Relaxed structures from a DFT study of an adlayer of CH3 on Co/Si-terminated CoSi(100)

They can include metastable forms and reference structures, such as a clean host or a free molecule. Learned potentials proposed many of the starting structures, and made any amorphous part.

A slab (C14Co48H42Si48), relaxed in rev-vdW-DF2 with the first 48 atoms held:
152
Lattice="12.4992 0 0 -3.1248 9.3744 0 0 0 25" pbc="T T F"
Co 0 2.219 6
Co 6.25 2.219 6
Co 3.125 5.344 6
Co 9.374 5.344 6
Co 0 8.469 6
Co 6.25 8.469 6
Si 0.983 0 6.055
Si 7.232 0 6.055
Si 4.107 3.125 6.055
Si 10.357 3.125 6.055
Si 0.983 6.25 6.055
Si 7.232 6.25 6.055
Si 4.687 0.58 6.874
Si 10.937 0.58 6.874
Co 2.468 1.562 6.929
Co 8.718 1.562 6.929
Si 1.562 3.704 6.874
Si 7.812 3.704 6.874
Co -0.657 4.687 6.929
Co 5.593 4.687 6.929
Si -1.562 6.829 6.874
Si 4.687 6.829 6.874
Co 2.468 7.812 6.929
Co 8.718 7.812 6.929
Co 4.687 2.468 8.21
Co 10.937 2.468 8.21
Co 1.562 5.593 8.21
Co 7.812 5.593 8.21
Co -1.562 8.718 8.21
Co 4.687 8.718 8.21
Si 0.58 1.562 8.264
Si 6.829 1.562 8.264
Si 3.704 4.687 8.264
Si 9.954 4.687 8.264
Si 0.58 7.812 8.264
Si 6.829 7.812 8.264
Co 5.344 0 9.139
Co 11.594 0 9.139
Si 3.125 0.983 9.084
Si 9.374 0.983 9.084
Co 2.219 3.125 9.139
Co 8.469 3.125 9.139
Si 0 4.107 9.084
Si 6.25 4.107 9.084
Co -0.906 6.25 9.139
Co 5.344 6.25 9.139
Si 3.125 7.232 9.084
Si 9.374 7.232 9.084
Co 0.006 2.236 10.414
Co 6.257 2.231 10.399
Co 3.155 5.353 10.393
Co 9.372 5.356 10.432
Co -0.01 8.443 10.42
Co 6.273 8.486 10.417
Si 4.11 3.127 10.463
Si 10.34 3.138 10.517
Si 0.997 6.235 10.465
Si 7.227 6.229 10.514
Si -2.147 9.352 10.52
Si 4.122 9.36 10.459
Si 4.608 0.514 11.317
Si 10.945 0.597 11.29
Co 2.453 1.542 11.295
Co 5.614 4.659 11.314
Si -1.55 6.776 11.283
Si 4.717 6.79 11.307
Co 2.518 7.771 11.327
Co 8.769 1.538 11.373
Si 1.602 3.642 11.355
Si 7.759 3.665 11.444
Co -0.664 4.683 11.376
Co 8.719 7.794 11.379
Co 4.698 2.376 12.49
Co 1.619 5.53 12.508
Co 4.695 8.677 12.544
Si 6.826 1.433 12.574
Co 11.011 2.487 12.608
Co 7.86 5.601 12.64
Si 0.673 1.536 12.712
Si 3.79 4.701 12.742
Si 0.69 7.749 12.706
Co -1.595 8.508 12.652
Si 6.82 7.868 12.764
Si 9.986 4.705 12.862
Co 8.527 9.365 13.384
Co 5.411 6.215 13.483
Co 2.238 9.304 13.457
Co 2.516 2.983 13.649
Co 8.644 3.046 13.579
Si 0.094 4.157 13.583
Co -0.886 6.237 13.617
Si 3.196 7.099 13.684
Si 9.359 7.052 13.658
Si 9.497 0.84 13.793
H -1.098 9.097 14.159
Si 3.712 1.202 14.366
H 5.886 2.606 14.378
H 7.579 2.163 14.555
Si 6.918 4.847 14.605
C -0.877 8.018 14.58
C 6.807 2.98 14.839
H 0.149 8.128 14.949
H 4.296 4.439 15.036
H 1.576 2.632 15.081
C 11.963 0.674 15.21
C 0.83 3.482 15.192
C 3.766 3.501 15.254
C 9.545 3.502 15.322
H 1.398 6.769 15.335
H 0.538 0.643 15.427
H 11.585 1.669 15.425
H 10.553 3.095 15.41
C 2.47 6.589 15.38
C 5.229 6.895 15.35
H 4.653 7.819 15.442
H -1.537 8.014 15.445
C 5.625 0.131 15.474
H 9.611 4.573 15.503
H 2.636 5.521 15.526
C 8.855 7.141 15.496
H 3.538 9.168 15.501
H 4.569 2.852 15.632
C -0.847 5.727 15.639
H 7.817 7.47 15.559
C 9.124 0.58 15.672
H 6.227 7.156 15.696
H 0.082 2.955 15.79
H 1.261 4.282 15.796
H 8.075 0.755 15.932
H 5.625 1.12 15.949
H 6.814 2.791 15.923
H -0.925 4.685 15.935
H 8.925 6.138 15.917
H 8.321 9.365 15.882
H 6.264 8.948 15.997
H 8.928 3.053 16.105
H 3.084 3.638 16.1
H 0.08 6.12 16.066
H -1.672 6.241 16.133
H 4.808 6.17 16.055
H 9.441 7.81 16.131
H 1.904 8.841 16.099
C 3.056 0.926 16.215
H 2.884 7.12 16.241
H 2.029 1.289 16.337
H 9.721 1.277 16.263
C 7.025 5.059 16.551
H -0.042 9.261 16.556
H 3.685 1.504 16.904
H 6.089 4.593 16.909
H 7.851 4.459 16.951
H 7.081 6.053 16.999

A slab (C14Co48H42Si48), relaxed in rev-vdW-DF2 with the first 48 atoms held:
152
Lattice="12.4992 0 0 -3.1248 9.3744 0 0 0 25" pbc="T T F"
Co 0 2.219 6
Co 6.25 2.219 6
Co 3.125 5.344 6
Co 9.374 5.344 6
Co 0 8.469 6
Co 6.25 8.469 6
Si 0.983 0 6.055
Si 7.232 0 6.055
Si 4.107 3.125 6.055
Si 10.357 3.125 6.055
Si 0.983 6.25 6.055
Si 7.232 6.25 6.055
Si 4.687 0.58 6.874
Si 10.937 0.58 6.874
Co 2.468 1.562 6.929
Co 8.718 1.562 6.929
Si 1.562 3.704 6.874
Si 7.812 3.704 6.874
Co -0.657 4.687 6.929
Co 5.593 4.687 6.929
Si -1.562 6.829 6.874
Si 4.687 6.829 6.874
Co 2.468 7.812 6.929
Co 8.718 7.812 6.929
Co 4.687 2.468 8.21
Co 10.937 2.468 8.21
Co 1.562 5.593 8.21
Co 7.812 5.593 8.21
Co -1.562 8.718 8.21
Co 4.687 8.718 8.21
Si 0.58 1.562 8.264
Si 6.829 1.562 8.264
Si 3.704 4.687 8.264
Si 9.954 4.687 8.264
Si 0.58 7.812 8.264
Si 6.829 7.812 8.264
Co 5.344 0 9.139
Co 11.594 0 9.139
Si 3.125 0.983 9.084
Si 9.374 0.983 9.084
Co 2.219 3.125 9.139
Co 8.469 3.125 9.139
Si 0 4.107 9.084
Si 6.25 4.107 9.084
Co -0.906 6.25 9.139
Co 5.344 6.25 9.139
Si 3.125 7.232 9.084
Si 9.374 7.232 9.084
Co 0 2.239 10.41
Co 6.249 2.24 10.41
Co 3.144 5.359 10.419
Co 9.393 5.359 10.419
Co 0.011 8.468 10.403
Co 6.261 8.468 10.403
Si 4.091 3.143 10.492
Si 10.341 3.143 10.492
Si 0.988 6.213 10.518
Si 7.237 6.213 10.518
Si -2.132 9.344 10.464
Si 4.118 9.344 10.464
Si 4.675 0.52 11.273
Si 10.924 0.519 11.273
Co -0.621 4.654 11.335
Co 5.628 4.654 11.335
Si -1.534 6.789 11.311
Si 4.715 6.789 11.311
Co 2.497 7.766 11.326
Co 8.747 7.765 11.326
Co 2.471 1.53 11.353
Co 8.721 1.53 11.352
Si 1.539 3.683 11.446
Si 7.788 3.683 11.447
Co 4.665 2.34 12.506
Co 10.914 2.34 12.507
Si 0.577 1.434 12.588
Si 6.827 1.435 12.589
Co 1.699 5.628 12.641
Co 7.948 5.628 12.641
Co -1.534 8.675 12.558
Co 4.716 8.675 12.559
Si 0.628 7.859 12.747
Si 6.877 7.858 12.746
Si 3.846 4.722 12.818
Si 10.095 4.722 12.818
Co 2.288 9.266 13.42
Co 8.538 9.265 13.42
Co 2.497 3.101 13.532
Co 8.746 3.1 13.533
Co -0.737 6.226 13.458
Co 5.512 6.226 13.458
Si 3.301 7.097 13.748
Si 9.551 7.097 13.748
Si 3.268 0.819 13.814
Si 9.517 0.818 13.814
H -0.329 2.674 14.303
H 5.923 2.669 14.31
H 1.397 2.267 14.566
H 7.65 2.267 14.569
Si 0.744 4.886 14.615
Si 6.992 4.885 14.616
C 0.576 3.029 14.821
C 6.828 3.028 14.825
C 3.628 3.64 15.147
C 9.878 3.64 15.147
H 4.191 4.587 15.128
H 10.445 4.585 15.127
C -0.641 7.133 15.22
C 5.609 7.135 15.219
H -1.222 8.052 15.204
H 5.028 8.054 15.202
C 5.516 0.31 15.352
C 11.768 0.309 15.351
H 4.368 2.872 15.37
H 10.616 2.87 15.373
H 0.386 7.45 15.424
H 6.636 7.451 15.422
H 0.319 0.125 15.58
H 6.566 0.126 15.582
C 2.921 6.898 15.613
C 9.17 6.896 15.612
C 2.768 0.775 15.699
C 9.019 0.773 15.7
H 5.264 1.322 15.671
H 11.515 1.321 15.671
H 1.691 0.879 15.838
H 7.942 0.872 15.839
H 1.863 7.059 15.777
H 8.112 7.057 15.777
H 0.494 2.798 15.892
H 6.75 2.799 15.897
H 9.427 5.889 15.949
H 1.791 8.992 15.94
H 8.043 8.991 15.94
H 2.911 3.685 15.974
H 9.161 3.689 15.974
H 3.177 5.891 15.95
H -0.996 6.519 16.051
H 5.253 6.521 16.051
H 3.235 1.612 16.224
H 9.482 1.613 16.224
H 3.448 7.616 16.242
H 9.698 7.614 16.242
H -0.05 9.238 16.213
H 6.205 9.238 16.215
C 0.793 5.072 16.559
C 7.04 5.074 16.56
H -0.178 4.642 16.868
H 6.07 4.643 16.869
H 1.57 4.421 16.986
H 7.817 4.425 16.988
H 0.884 6.053 17.027
H 7.13 6.056 17.026

A slab (C14Co48H42Si48), relaxed in rev-vdW-DF2 with the first 48 atoms held:
152
Lattice="12.4992 0 0 -3.1248 9.3744 0 0 0 25" pbc="T T F"
Co 0 2.219 6
Co 6.25 2.219 6
Co 3.125 5.344 6
Co 9.374 5.344 6
Co 0 8.469 6
Co 6.25 8.469 6
Si 0.983 0 6.055
Si 7.232 0 6.055
Si 4.107 3.125 6.055
Si 10.357 3.125 6.055
Si 0.983 6.25 6.055
Si 7.232 6.25 6.055
Si 4.687 0.58 6.874
Si 10.937 0.58 6.874
Co 2.468 1.562 6.929
Co 8.718 1.562 6.929
Si 1.562 3.704 6.874
Si 7.812 3.704 6.874
Co -0.657 4.687 6.929
Co 5.593 4.687 6.929
Si -1.562 6.829 6.874
Si 4.687 6.829 6.874
Co 2.468 7.812 6.929
Co 8.718 7.812 6.929
Co 4.687 2.468 8.21
Co 10.937 2.468 8.21
Co 1.562 5.593 8.21
Co 7.812 5.593 8.21
Co -1.562 8.718 8.21
Co 4.687 8.718 8.21
Si 0.58 1.562 8.264
Si 6.829 1.562 8.264
Si 3.704 4.687 8.264
Si 9.954 4.687 8.264
Si 0.58 7.812 8.264
Si 6.829 7.812 8.264
Co 5.344 0 9.139
Co 11.594 0 9.139
Si 3.125 0.983 9.084
Si 9.374 0.983 9.084
Co 2.219 3.125 9.139
Co 8.469 3.125 9.139
Si 0 4.107 9.084
Si 6.25 4.107 9.084
Co -0.906 6.25 9.139
Co 5.344 6.25 9.139
Si 3.125 7.232 9.084
Si 9.374 7.232 9.084
Co 6.247 2.235 10.402
Co 0.001 2.258 10.417
Co 3.116 5.335 10.449
Co 9.387 5.356 10.425
Co 0.002 8.456 10.402
Co 6.276 8.472 10.392
Si 4.124 9.365 10.432
Si 4.09 3.133 10.494
Si 10.344 3.16 10.495
Si 7.242 6.212 10.51
Si -2.138 9.353 10.461
Si 0.982 6.193 10.576
Si 4.665 0.503 11.277
Si 10.925 0.535 11.276
Co 2.469 1.529 11.322
Co 5.622 4.652 11.307
Si -1.548 6.794 11.302
Si 4.743 6.781 11.279
Co 2.485 7.762 11.296
Co 8.735 7.773 11.343
Co 8.72 1.544 11.351
Co -0.596 4.66 11.381
Si 1.559 3.712 11.481
Si 7.775 3.676 11.451
Co 4.664 2.31 12.511
Co 10.907 2.37 12.509
Co 4.758 8.71 12.493
Si 6.813 1.433 12.589
Si 0.597 1.469 12.592
Co 7.895 5.605 12.637
Co -1.552 8.691 12.554
Si 3.916 4.618 12.832
Si 10.053 4.708 12.845
Si 6.872 7.834 12.757
Si 0.589 7.879 12.751
Co 1.701 5.669 12.924
Si 3.34 7.191 13.393
Co 8.525 9.315 13.419
Co 2.493 3.034 13.531
Co 5.448 6.218 13.494
Co -0.869 6.263 13.466
Co 2.297 9.233 13.451
Co 8.693 3.089 13.569
Si 9.489 0.818 13.748
Si 9.484 7.108 13.673
Si 3.278 0.802 13.851
H 5.862 2.526 14.437
H -0.356 2.592 14.358
H 7.597 2.208 14.585
H 1.388 2.359 14.626
Si 6.907 4.814 14.626
Si 0.375 4.897 14.719
C 6.773 2.948 14.883
C 0.505 3.041 14.876
C 2.319 6.298 14.885
C 3.579 3.522 15.2
C 9.739 3.571 15.246
H 4.13 4.471 15.217
H 3.176 6.928 15.239
H -1.454 8.077 15.213
C 11.73 0.404 15.345
H 10.158 4.584 15.32
C -0.906 7.137 15.263
H 4.325 2.763 15.431
H 10.572 2.883 15.4
H 1.522 6.868 15.353
C 5.21 6.857 15.385
H 4.627 7.782 15.449
H 2.591 5.407 15.451
C 8.894 6.96 15.482
H 7.824 7.153 15.506
H 0.108 7.436 15.549
C 2.431 9.29 15.45
H 0.292 0.284 15.583
H 7.829 0.638 15.644
C 8.917 0.604 15.572
C 2.812 0.741 15.746
H 11.407 1.39 15.677
H 5.5 0.943 15.832
H 9.089 5.939 15.819
H 6.185 7.152 15.777
H 3.383 8.877 15.799
H 1.794 1.089 15.938
H 0.437 2.795 15.947
H 8.028 9.054 15.915
H 6.776 2.749 15.966
H 2.835 3.523 16.011
H 1.648 8.719 15.96
H 6.127 9.029 15.991
H 9.033 3.427 16.071
H 4.785 6.133 16.094
H -1.327 6.542 16.078
H 9.323 1.4 16.203
H 9.377 7.644 16.179
H -0.22 9.131 16.201
H 3.485 1.399 16.301
C 7.005 5.024 16.574
C 0.475 5.09 16.654
H 6.062 4.575 16.935
H 7.817 4.406 16.977
H 1.303 4.47 17.032
H -0.456 4.644 17.048
H 7.093 6.015 17.024
H 0.579 6.09 17.09

A slab (C14Co48H42Si48), relaxed in rev-vdW-DF2 with the first 48 atoms held:
152
Lattice="12.4992 0 0 -3.1248 9.3744 0 0 0 25" pbc="T T F"
Co 0 2.219 6
Co 6.25 2.219 6
Co 3.125 5.344 6
Co 9.374 5.344 6
Co 0 8.469 6
Co 6.25 8.469 6
Si 0.983 0 6.055
Si 7.232 0 6.055
Si 4.107 3.125 6.055
Si 10.357 3.125 6.055
Si 0.983 6.25 6.055
Si 7.232 6.25 6.055
Si 4.687 0.58 6.874
Si 10.937 0.58 6.874
Co 2.468 1.562 6.929
Co 8.718 1.562 6.929
Si 1.562 3.704 6.874
Si 7.812 3.704 6.874
Co -0.657 4.687 6.929
Co 5.593 4.687 6.929
Si -1.562 6.829 6.874
Si 4.687 6.829 6.874
Co 2.468 7.812 6.929
Co 8.718 7.812 6.929
Co 4.687 2.468 8.21
Co 10.937 2.468 8.21
Co 1.562 5.593 8.21
Co 7.812 5.593 8.21
Co -1.562 8.718 8.21
Co 4.687 8.718 8.21
Si 0.58 1.562 8.264
Si 6.829 1.562 8.264
Si 3.704 4.687 8.264
Si 9.954 4.687 8.264
Si 0.58 7.812 8.264
Si 6.829 7.812 8.264
Co 5.344 0 9.139
Co 11.594 0 9.139
Si 3.125 0.983 9.084
Si 9.374 0.983 9.084
Co 2.219 3.125 9.139
Co 8.469 3.125 9.139
Si 0 4.107 9.084
Si 6.25 4.107 9.084
Co -0.906 6.25 9.139
Co 5.344 6.25 9.139
Si 3.125 7.232 9.084
Si 9.374 7.232 9.084
Co 0.01 2.235 10.415
Co 6.254 2.231 10.4
Co 3.157 5.347 10.398
Co 9.373 5.354 10.431
Co -0.009 8.441 10.416
Co 6.274 8.487 10.412
Si 4.112 3.124 10.464
Si 10.343 3.14 10.517
Si 1 6.229 10.466
Si 7.228 6.23 10.51
Si -2.147 9.356 10.511
Si 4.122 9.362 10.455
Si 4.599 0.514 11.33
Si 10.947 0.601 11.288
Co 2.46 1.544 11.296
Co 5.615 4.654 11.318
Si -1.556 6.777 11.278
Si 4.725 6.788 11.303
Co 2.522 7.761 11.339
Co 8.774 1.543 11.375
Si 1.607 3.635 11.362
Si 7.764 3.674 11.438
Co -0.658 4.687 11.373
Co 8.71 7.8 11.373
Co 4.677 2.385 12.503
Co 1.62 5.515 12.517
Co 4.694 8.679 12.533
Si 6.823 1.455 12.557
Co 11.019 2.499 12.61
Co 7.863 5.611 12.639
Co -1.612 8.515 12.63
Si 0.677 1.528 12.71
Si 0.67 7.743 12.68
Si 3.796 4.696 12.75
Si 6.818 7.87 12.762
Si 9.991 4.717 12.865
Co 11.629 0.001 13.391
Co 2.219 9.322 13.409
Co 5.407 6.221 13.487
Co 8.638 3.064 13.576
Si 0.066 4.172 13.594
Co -0.885 6.257 13.616
Si 3.206 7.082 13.638
Si 9.36 7.067 13.65
Co 2.593 2.927 13.712
Si 9.473 0.847 13.767
H -1.022 9.167 14.093
H 5.868 2.656 14.392
H 7.561 2.188 14.547
C -0.858 8.096 14.542
Si 6.926 4.878 14.607
Si 3.789 1.252 14.7
C 6.803 3.013 14.842
H 0.163 8.175 14.937
H 3.136 9.314 15.042
H 1.533 2.634 15.08
H 4.332 4.332 15.085
C 11.888 0.706 15.216
C 0.818 3.508 15.2
C 9.544 3.53 15.315
H 1.386 6.826 15.299
H 0.463 0.658 15.428
H 11.531 1.712 15.417
H 10.548 3.116 15.412
C 3.798 3.421 15.388
C 2.462 6.692 15.361
C 5.215 6.895 15.36
H 4.638 7.819 15.438
H -1.536 8.101 15.393
H 9.618 4.601 15.494
C 8.866 7.181 15.49
C 5.369 0.386 15.554
C 9.024 0.557 15.624
H 2.666 5.641 15.593
C -0.836 5.777 15.643
H 7.822 7.49 15.557
H 6.209 7.154 15.72
H 7.944 0.594 15.809
H 0.076 3.014 15.837
H 1.283 4.313 15.772
H 11.36 0.041 15.9
H 4.589 2.844 15.901
H 6.825 2.837 15.928
H 8.962 6.188 15.93
H -0.953 4.744 15.958
H 6.26 8.96 15.966
H 5.8 1.204 16.141
H 8.921 3.092 16.1
H 0.112 6.135 16.055
H 4.785 6.169 16.06
H -1.63 6.336 16.137
H 9.446 7.876 16.104
H 3.065 3.635 16.172
H 2.854 7.296 16.186
H 1.839 9.009 16.235
H 9.499 1.315 16.252
C 2.865 0.942 16.419
H 1.845 1.335 16.489
C 7.05 5.094 16.553
H -0.28 9.26 16.709
H 6.115 4.635 16.921
H 7.877 4.492 16.95
H 7.114 6.088 16.998
H 3.468 1.47 17.175

A slab (C15Co48H45Si48), relaxed in rev-vdW-DF2 with the first 48 atoms held:
156
Lattice="12.4992 0 0 -3.1248 9.3744 0 0 0 25" pbc="T T F"
Co 0 2.219 6
Co 6.25 2.219 6
Co 3.125 5.344 6
Co 9.374 5.344 6
Co 0 8.469 6
Co 6.25 8.469 6
Si 0.983 0 6.055
Si 7.232 0 6.055
Si 4.107 3.125 6.055
Si 10.357 3.125 6.055
Si 0.983 6.25 6.055
Si 7.232 6.25 6.055
Si 4.687 0.58 6.874
Si 10.937 0.58 6.874
Co 2.468 1.562 6.929
Co 8.718 1.562 6.929
Si 1.562 3.704 6.874
Si 7.812 3.704 6.874
Co -0.657 4.687 6.929
Co 5.593 4.687 6.929
Si -1.562 6.829 6.874
Si 4.687 6.829 6.874
Co 2.468 7.812 6.929
Co 8.718 7.812 6.929
Co 4.687 2.468 8.21
Co 10.937 2.468 8.21
Co 1.562 5.593 8.21
Co 7.812 5.593 8.21
Co -1.562 8.718 8.21
Co 4.687 8.718 8.21
Si 0.58 1.562 8.264
Si 6.829 1.562 8.264
Si 3.704 4.687 8.264
Si 9.954 4.687 8.264
Si 0.58 7.812 8.264
Si 6.829 7.812 8.264
Co 5.344 0 9.139
Co 11.594 0 9.139
Si 3.125 0.983 9.084
Si 9.374 0.983 9.084
Co 2.219 3.125 9.139
Co 8.469 3.125 9.139
Si 0 4.107 9.084
Si 6.25 4.107 9.084
Co -0.906 6.25 9.139
Co 5.344 6.25 9.139
Si 3.125 7.232 9.084
Si 9.374 7.232 9.084
Co -0.01 2.208 10.418
Co 6.273 2.26 10.414
Co 3.145 5.348 10.435
Co 9.356 5.34 10.432
Co 6.256 8.445 10.412
Co 0.021 8.491 10.367
Si 0.984 0.001 10.455
Si 10.345 3.105 10.495
Si 4.109 3.161 10.479
Si 1.005 6.218 10.479
Si 7.216 6.219 10.532
Si 4.116 9.364 10.486
Si 10.924 0.491 11.297
Si 4.73 0.556 11.304
Co 8.697 1.518 11.348
Co -0.658 4.659 11.253
Si -1.519 6.779 11.299
Co 8.772 7.738 11.337
Co 2.5 7.804 11.296
Co 2.471 1.583 11.36
Si 1.491 3.66 11.374
Si 7.875 3.658 11.384
Co 5.649 4.663 11.409
Si 4.65 6.802 11.378
Co 4.702 2.433 12.518
Si 0.618 7.829 12.54
Co -1.462 8.718 12.495
Co 10.897 2.317 12.572
Co 1.605 5.495 12.578
Co 4.755 8.728 12.616
Si 0.579 1.523 12.68
Si 10.1 4.713 12.703
Co 7.841 5.516 12.713
Si 6.849 7.807 12.728
Si 6.866 1.623 12.776
Si 3.757 4.656 12.817
Co 8.594 9.234 13.419
Si 3.206 1.005 13.531
Co 5.352 6.182 13.543
Si 9.631 7.235 13.536
Co 2.374 9.306 13.541
Co -0.744 6.191 13.643
Co 2.158 3.09 13.67
Co 8.715 3.073 13.671
Si 6.228 3.909 13.747
Si 9.511 0.692 13.827
H 11.598 2.64 14.004
H 2.245 6.29 14.027
H 7.877 5.446 14.395
Si 3.767 7.619 14.372
C 10.54 2.944 14.492
Si 0.431 4.398 14.498
C 1.222 6.231 14.543
C 8.51 6.346 14.721
H 10.746 3.974 14.8
H 0.932 7.24 14.806
H 1.474 0.693 14.923
H 7.126 1.534 14.935
H 1.526 8.802 15.025
C 3.731 0.074 15.107
C 6.527 0.628 15.096
C 1.579 1.758 15.127
H 3.454 4.87 15.191
H 7.795 7.017 15.179
H 4.95 2.5 15.259
H -0.194 8.739 15.346
H 0.559 2.048 15.366
H 10.57 2.322 15.389
C 2.842 3.98 15.376
C 8.869 9.191 15.427
C 5.657 3.297 15.489
H 1.484 5.8 15.523
H 9.101 5.839 15.48
H 4.133 9.33 15.538
C 5.676 6.209 15.556
C -1.247 6.586 15.608
C 8.511 3.577 15.685
H -2.624 8.874 15.722
C 9.321 0.489 15.763
H 3.472 3.196 15.77
H 6.541 5.583 15.778
H -1.905 7.441 15.786
H 5.803 0.842 15.885
H 11.884 0.82 15.852
H 7.711 4.276 15.923
H 5.931 7.204 15.939
H 3.926 0.743 15.958
H 2.176 1.875 16.039
H 8.176 8.536 15.96
H 6.122 8.793 15.981
H 6.437 2.884 16.119
H 9.416 4.014 16.128
H 5.162 4.066 16.07
H -1.732 5.734 16.094
H 8.473 0.985 16.222
H 8.318 2.657 16.241
H 2.145 4.2 16.188
H 4.868 5.826 16.18
H -0.338 6.797 16.19
H 10.195 0.843 16.308
C 3.269 7.446 16.276
C 0.035 4.089 16.425
H 2.365 8.028 16.498
H -1.033 3.969 16.631
H 3.085 6.406 16.567
H 0.542 3.209 16.833
H 4.068 7.823 16.931
H 0.368 4.958 17.011

A slab (C15Co48H45Si48), relaxed in rev-vdW-DF2 with the first 48 atoms held:
156
Lattice="12.4992 0 0 -3.1248 9.3744 0 0 0 25" pbc="T T F"
Co 0 2.219 6
Co 6.25 2.219 6
Co 3.125 5.344 6
Co 9.374 5.344 6
Co 0 8.469 6
Co 6.25 8.469 6
Si 0.983 0 6.055
Si 7.232 0 6.055
Si 4.107 3.125 6.055
Si 10.357 3.125 6.055
Si 0.983 6.25 6.055
Si 7.232 6.25 6.055
Si 4.687 0.58 6.874
Si 10.937 0.58 6.874
Co 2.468 1.562 6.929
Co 8.718 1.562 6.929
Si 1.562 3.704 6.874
Si 7.812 3.704 6.874
Co -0.657 4.687 6.929
Co 5.593 4.687 6.929
Si -1.562 6.829 6.874
Si 4.687 6.829 6.874
Co 2.468 7.812 6.929
Co 8.718 7.812 6.929
Co 4.687 2.468 8.21
Co 10.937 2.468 8.21
Co 1.562 5.593 8.21
Co 7.812 5.593 8.21
Co -1.562 8.718 8.21
Co 4.687 8.718 8.21
Si 0.58 1.562 8.264
Si 6.829 1.562 8.264
Si 3.704 4.687 8.264
Si 9.954 4.687 8.264
Si 0.58 7.812 8.264
Si 6.829 7.812 8.264
Co 5.344 0 9.139
Co 11.594 0 9.139
Si 3.125 0.983 9.084
Si 9.374 0.983 9.084
Co 2.219 3.125 9.139
Co 8.469 3.125 9.139
Si 0 4.107 9.084
Si 6.25 4.107 9.084
Co -0.906 6.25 9.139
Co 5.344 6.25 9.139
Si 3.125 7.232 9.084
Si 9.374 7.232 9.084
Co -0.008 2.187 10.432
Co 6.237 2.212 10.414
Co 3.116 5.342 10.399
Co 9.373 5.347 10.411
Si 0.974 6.274 10.449
Co 0 8.483 10.433
Co 6.258 8.478 10.425
Si 4.09 3.115 10.512
Si 10.349 3.084 10.531
Si 7.236 6.278 10.459
Si -2.136 9.362 10.524
Si 4.114 9.364 10.491
Si 1.526 3.688 11.241
Si 7.781 3.719 11.234
Si 4.708 0.56 11.307
Si -1.575 6.819 11.323
Si 4.683 6.792 11.282
Co 2.53 7.789 11.311
Si 10.976 0.52 11.359
Co 2.502 1.519 11.385
Co 8.745 1.508 11.383
Co -0.7 4.681 11.375
Co 5.57 4.682 11.373
Co 8.767 7.808 11.352
Co 1.524 5.596 12.503
Co 7.803 5.626 12.547
Si 6.811 1.593 12.669
Co 10.893 2.322 12.719
Co 4.619 2.43 12.675
Si 3.632 4.754 12.711
Si 9.911 4.756 12.688
Si 6.915 7.749 12.733
Si 0.692 7.774 12.733
Co -1.465 8.643 12.718
Co 4.753 8.579 12.671
Si 0.581 1.422 12.775
Co 2.099 3.058 13.339
Co 8.353 3.118 13.319
Si 0.051 4.072 13.488
Si 6.338 4.147 13.541
Co 2.277 9.251 13.45
Co 5.294 6.23 13.559
Co -0.871 6.277 13.615
H 6.96 0.114 13.712
Si 9.39 0.797 13.651
Si 3.268 0.886 13.746
Si 2.957 7.002 13.792
Co 8.543 9.065 13.778
Si 9.269 6.775 14.062
H 4.265 2.719 14.302
H -1.56 8.914 14.29
H 10.849 2.308 14.498
C 5.171 7.858 14.463
C 5.268 3.154 14.689
C 11.348 3.302 14.732
C -1.029 7.875 14.661
H 6.105 8.145 14.914
H 0.536 1.636 15.011
H 10.556 3.996 14.976
H -0.029 8.142 15.012
H 5.819 2.347 15.145
C 2.011 3.613 15.233
C 7.936 3.692 15.17
H 4.409 8.128 15.189
C -0.057 0.778 15.337
H 1.849 4.673 15.277
H 8.982 3.518 15.438
H 7.746 4.739 15.36
C 5.571 0.077 15.47
C 8.813 1.054 15.495
H 7.797 1.438 15.487
H 4.8 3.775 15.458
H -0.593 3.051 15.636
H 3.015 3.449 15.635
C -0.375 5.784 15.616
H 7.344 7.403 15.576
H -1.666 7.866 15.557
C 7.89 8.342 15.612
C 2.995 1.028 15.681
H 0.526 5.196 15.708
C 5.465 5.935 15.652
C 2.654 6.695 15.667
H 7.32 3.102 15.848
H 3.459 9.223 15.81
H 0.589 0.129 15.928
H 5.365 1.07 15.859
H 1.305 3.123 15.915
H 4.59 5.358 15.94
H 6.361 5.365 15.897
C 9.257 6.117 15.927
H 1.606 6.896 15.881
H 11.655 1.143 16.001
H 2.005 1.361 15.955
H 9.453 1.775 16.021
H 9.659 5.111 15.982
H 2.875 5.675 15.966
H 1.774 8.784 16.004
H 7.264 9.108 16.049
H 8.782 0.144 16.095
H 3.694 1.772 16.071
H -1.17 5.221 16.083
H 3.197 0.103 16.222
H -0.215 6.662 16.254
H 5.478 6.809 16.319
H 3.248 7.333 16.324
H 8.704 8.212 16.321
H 8.283 6.09 16.421
H 9.899 6.743 16.558
